Relaxed structures: R-3m GeSb2Te4(0001) on I-42d CuBSe2(110)

7 cells of GeSb2Te4(0001) on 3 of CuBSe2(110), with [10-10] along [1-10]; the film is strained by +1.1% and −3.0% in the plane and +1.2% along its normal. The learned potential PET-MAD placed the film on the substrate, for up to three pairs of terminations. DFT then relaxed up to 6 Å on each side of the interface, with the rest of the substrate held and the rest of the film rigid, and the same atoms of each slab alone.

The interface (30 B, 30 Cu, 14 Ge, 28 Sb, 60 Se and 56 Te atoms), relaxed in r2SCAN+rVV10:
218
Lattice="4.5623 5.8993 0 -13.7233 5.8993 0 0 0 60.48" pbc="T T F"
Se -0.866 0.95 7.555
Se -8.494 6.85 7.555
Se -2.399 6.85 7.555
Se -4.775 3.395 8.209
Se 1.321 3.395 8.209
Se -6.307 9.294 8.209
Cu -10.297 5.713 8.486
Cu -4.202 5.713 8.486
Cu 1.894 5.713 8.486
B -0.532 2.562 8.554
B -8.161 8.461 8.554
B -2.066 8.461 8.554
Cu -0.129 0.221 9.719
Se -7.854 3.617 9.75
Se -1.758 3.617 9.75
Cu -7.757 6.12 9.719
Cu -1.662 6.121 9.719
Se -9.387 9.516 9.75
B -3.735 2.938 9.929
B -11.364 8.837 9.929
B -5.268 8.837 9.929
Se -11.542 6.767 10.137
Se -5.447 6.767 10.137
Se 0.648 6.767 10.137
Se -4.629 3.819 11.629
Se 1.467 3.819 11.629
Se -6.162 9.718 11.629
Cu -6.827 2.962 11.811
Cu -0.732 2.962 11.811
B -10.683 5.894 11.808
B -4.588 5.894 11.808
B 1.508 5.894 11.808
Cu -8.36 8.861 11.811
Se -1.063 0.606 11.944
Se -8.691 6.506 11.944
Se -2.596 6.506 11.944
Se -11.735 6.501 13.488
Se -5.639 6.501 13.488
Se 0.456 6.501 13.488
B 0 0 13.66
Cu -3.814 2.95 13.66
Cu 2.281 2.95 13.66
B -7.628 5.899 13.66
B -1.533 5.899 13.66
Cu -5.347 8.849 13.66
Se -7.71 3.823 13.832
Se -1.615 3.823 13.832
Se -9.243 9.722 13.832
Se -0.848 0.874 15.352
Se -8.476 6.773 15.352
Se -2.381 6.773 15.352
B -6.862 2.95 15.524
B -0.767 2.95 15.524
Cu -10.676 5.899 15.524
Cu -4.581 5.899 15.524
Cu 1.515 5.899 15.524
B -8.395 8.849 15.524
Se -4.873 3.551 15.696
Se 1.222 3.551 15.696
Se -6.406 9.45 15.696
Se -7.92 3.551 17.216
Se -1.825 3.551 17.216
Se -9.453 9.45 17.216
Cu 0 0 17.388
B -3.814 2.95 17.388
B 2.281 2.95 17.388
Cu -7.628 5.899 17.388
Cu -1.533 5.899 17.388
B -5.347 8.849 17.388
Se -11.524 6.773 17.56
Se -5.429 6.773 17.56
Se 0.666 6.773 17.56
Se -4.662 3.823 19.081
Se 1.433 3.823 19.081
Se -6.195 9.722 19.081
Cu -6.862 2.95 19.253
Cu -0.767 2.95 19.253
B -10.676 5.899 19.253
B -4.581 5.899 19.253
B 1.515 5.899 19.253
Cu -8.395 8.849 19.253
Se -1.059 0.601 19.425
Se -8.687 6.501 19.425
Se -2.592 6.501 19.425
Se -11.742 6.499 20.967
Se -5.646 6.493 20.97
Se 0.445 6.499 20.963
Cu -3.801 2.957 21.117
B -7.641 5.881 21.107
B -1.549 5.88 21.108
B 4.55 5.883 21.105
Cu -11.428 8.857 21.119
Cu -5.329 8.851 21.111
Se -7.692 3.808 21.285
Se -1.6 3.811 21.282
Se -9.225 9.71 21.28
Se -0.853 0.875 22.775
Se -8.483 6.769 22.78
Se -2.396 6.762 22.781
B -6.791 2.938 22.978
B -0.697 2.951 22.974
B -8.32 8.846 22.969
Se -4.832 3.62 23.169
Se 1.259 3.661 23.158
Cu -10.79 6.156 23.192
Cu -4.707 6.152 23.21
Cu 1.392 6.203 23.205
Se -6.361 9.536 23.156
B -3.601 2.453 24.27
B -11.219 8.441 24.279
B -5.126 8.395 24.27
Cu -7.328 5.676 24.502
Cu -8.858 11.605 24.507
Cu -1.319 5.666 24.557
Se -1.764 3.322 24.705
Se -3.29 9.245 24.706
Se -9.374 9.277 24.694
Se -5.484 6.821 25.339
Se 0.577 6.781 25.336
Se -11.564 6.85 25.315
Te -2.114 6.45 28.138
Te 1.172 3.937 28.154
Te -6.025 4.739 28.206
Te -9.237 7.303 28.192
Te -5.37 9.05 28.206
Te -8.686 11.493 28.201
Te -2.712 2.296 28.252
Sb -5.151 2.513 29.916
Sb -1.227 4.223 29.898
Sb -8.427 5.053 29.929
Sb 2.67 5.881 29.927
Sb -4.5 6.731 29.877
Sb -11.688 7.576 29.875
Sb -7.776 9.251 29.921
Te -0.382 1.925 31.921
Te -3.663 4.452 31.912
Te -10.841 5.305 31.937
Te -6.913 6.987 31.944
Te -3.014 8.655 31.936
Te -10.205 9.499 31.925
Te 0.265 6.145 31.966
Ge -2.804 2.179 33.627
Ge 1.112 3.865 33.627
Ge -6.073 4.708 33.627
Ge -2.157 6.393 33.627
Ge -9.342 7.236 33.627
Ge -5.426 8.921 33.627
Ge -8.696 11.45 33.627
Te -5.205 2.452 35.331
Te -1.289 4.137 35.331
Te -8.474 4.98 35.331
Te 2.627 5.823 35.331
Te -4.558 6.666 35.331
Te -11.743 7.508 35.331
Te -7.828 9.194 35.331
Sb -0.422 1.88 37.361
Sb -3.691 4.409 37.361
Sb -10.876 5.251 37.361
Sb 0.224 6.094 37.361
Sb -6.961 6.937 37.361
Sb -3.045 8.622 37.361
Sb -10.23 9.465 37.361
Te -2.829 2.144 39.076
Te 1.087 3.829 39.076
Te -6.098 4.672 39.076
Te -2.183 6.358 39.076
Te -9.368 7.2 39.076
Te -5.452 8.886 39.076
Te -8.721 11.414 39.076
Te -5.171 2.495 42.08
Te -1.256 4.18 42.08
Te -8.441 5.023 42.08
Te 2.66 5.866 42.08
Te -4.525 6.709 42.08
Te -11.71 7.551 42.08
Te -7.794 9.237 42.08
Sb -0.394 1.917 43.8
Sb -3.663 4.445 43.8
Sb -10.848 5.288 43.8
Sb 0.252 6.131 43.8
Sb -6.933 6.973 43.8
Sb -3.017 8.659 43.8
Sb -10.202 9.502 43.8
Te -2.795 2.189 45.831
Te 1.12 3.875 45.831
Te -6.065 4.717 45.831
Te -2.149 6.403 45.831
Te -9.334 7.246 45.831
Te -5.418 8.931 45.831
Te -8.687 11.459 45.831
Ge -5.199 2.46 47.536
Ge -1.283 4.146 47.536
Ge -8.468 4.989 47.536
Ge 2.633 5.831 47.536
Ge -4.552 6.674 47.536
Ge -11.737 7.517 47.536
Ge -7.821 9.202 47.536
Te -0.441 1.858 49.207
Te -3.71 4.386 49.207
Te -10.895 5.229 49.207
Te 0.206 6.072 49.207
Te -6.979 6.915 49.207
Te -3.063 8.6 49.207
Te -10.248 9.443 49.207
Sb -2.858 2.105 51.239
Sb 1.057 3.79 51.239
Sb -6.128 4.633 51.239
Sb -2.212 6.319 51.239
Sb -9.397 7.162 51.239
Sb -5.481 8.847 51.239
Sb -8.75 11.375 51.239
Te -5.272 2.36 52.953
Te -1.357 4.046 52.953
Te -8.542 4.889 52.953
Te 2.559 5.732 52.953
Te -4.626 6.574 52.953
Te -11.811 7.417 52.953
Te -7.895 9.102 52.953

The strained slab of R-3m GeSb2Te4(0001) alone (14 Ge, 28 Sb and 56 Te atoms), relaxed in r2SCAN+rVV10:
98
Lattice="4.5623 5.8993 0 -13.7233 5.8993 0 0 0 38.4" pbc="T T F"
Te -2.753 2.242 6.819
Te 1.162 3.927 6.819
Te -6.023 4.77 6.819
Te -2.107 6.456 6.819
Te -9.292 7.298 6.819
Te -5.376 8.984 6.819
Te -8.645 11.512 6.819
Sb -5.157 2.512 8.529
Sb -1.241 4.198 8.529
Sb -8.426 5.041 8.529
Sb 2.675 5.883 8.529
Sb -4.51 6.726 8.529
Sb -11.695 7.569 8.529
Sb -7.779 9.255 8.529
Te -0.4 1.907 10.557
Te -3.669 4.436 10.557
Te -10.854 5.278 10.557
Te 0.246 6.121 10.557
Te -6.939 6.964 10.557
Te -3.023 8.649 10.557
Te -10.208 9.492 10.557
Ge -2.818 2.16 12.246
Ge 1.097 3.846 12.246
Ge -6.088 4.689 12.246
Ge -2.172 6.374 12.246
Ge -9.357 7.217 12.246
Ge -5.441 8.902 12.246
Ge -8.71 11.431 12.246
Te -5.22 2.433 13.95
Te -1.304 4.118 13.95
Te -8.489 4.961 13.95
Te 2.612 5.804 13.95
Te -4.573 6.646 13.95
Te -11.758 7.489 13.95
Te -7.842 9.175 13.95
Sb -0.437 1.861 15.979
Sb -3.706 4.389 15.979
Sb -10.891 5.232 15.979
Sb 0.21 6.075 15.979
Sb -6.975 6.918 15.979
Sb -3.06 8.603 15.979
Sb -10.245 9.446 15.979
Te -2.844 2.125 17.695
Te 1.072 3.81 17.695
Te -6.113 4.653 17.695
Te -2.197 6.338 17.695
Te -9.382 7.181 17.695
Te -5.467 8.867 17.695
Te -8.736 11.395 17.695
Te -5.186 2.476 20.699
Te -1.27 4.161 20.699
Te -8.455 5.004 20.699
Te 2.645 5.847 20.699
Te -4.54 6.689 20.699
Te -11.725 7.532 20.699
Te -7.809 9.218 20.699
Sb -0.409 1.898 22.419
Sb -3.678 4.426 22.419
Sb -10.863 5.269 22.419
Sb 0.238 6.111 22.419
Sb -6.947 6.954 22.419
Sb -3.032 8.64 22.419
Sb -10.217 9.482 22.419
Te -2.81 2.17 24.45
Te 1.106 3.856 24.45
Te -6.079 4.698 24.45
Te -2.164 6.384 24.45
Te -9.349 7.227 24.45
Te -5.433 8.912 24.45
Te -8.702 11.44 24.45
Ge -5.213 2.441 26.155
Ge -1.298 4.127 26.155
Ge -8.483 4.97 26.155
Ge 2.618 5.812 26.155
Ge -4.567 6.655 26.155
Ge -11.752 7.498 26.155
Ge -7.836 9.183 26.155
Te -0.456 1.839 27.826
Te -3.725 4.367 27.826
Te -10.91 5.21 27.826
Te 0.191 6.053 27.826
Te -6.994 6.895 27.826
Te -3.078 8.581 27.826
Te -10.263 9.424 27.826
Sb -2.873 2.086 29.858
Sb 1.043 3.771 29.858
Sb -6.142 4.614 29.858
Sb -2.227 6.3 29.858
Sb -9.412 7.142 29.858
Sb -5.496 8.828 29.858
Sb -8.765 11.356 29.858
Te -5.287 2.341 31.572
Te -1.372 4.027 31.572
Te -8.556 4.87 31.572
Te 2.544 5.712 31.572
Te -4.641 6.555 31.572
Te -11.826 7.398 31.572
Te -7.91 9.083 31.572
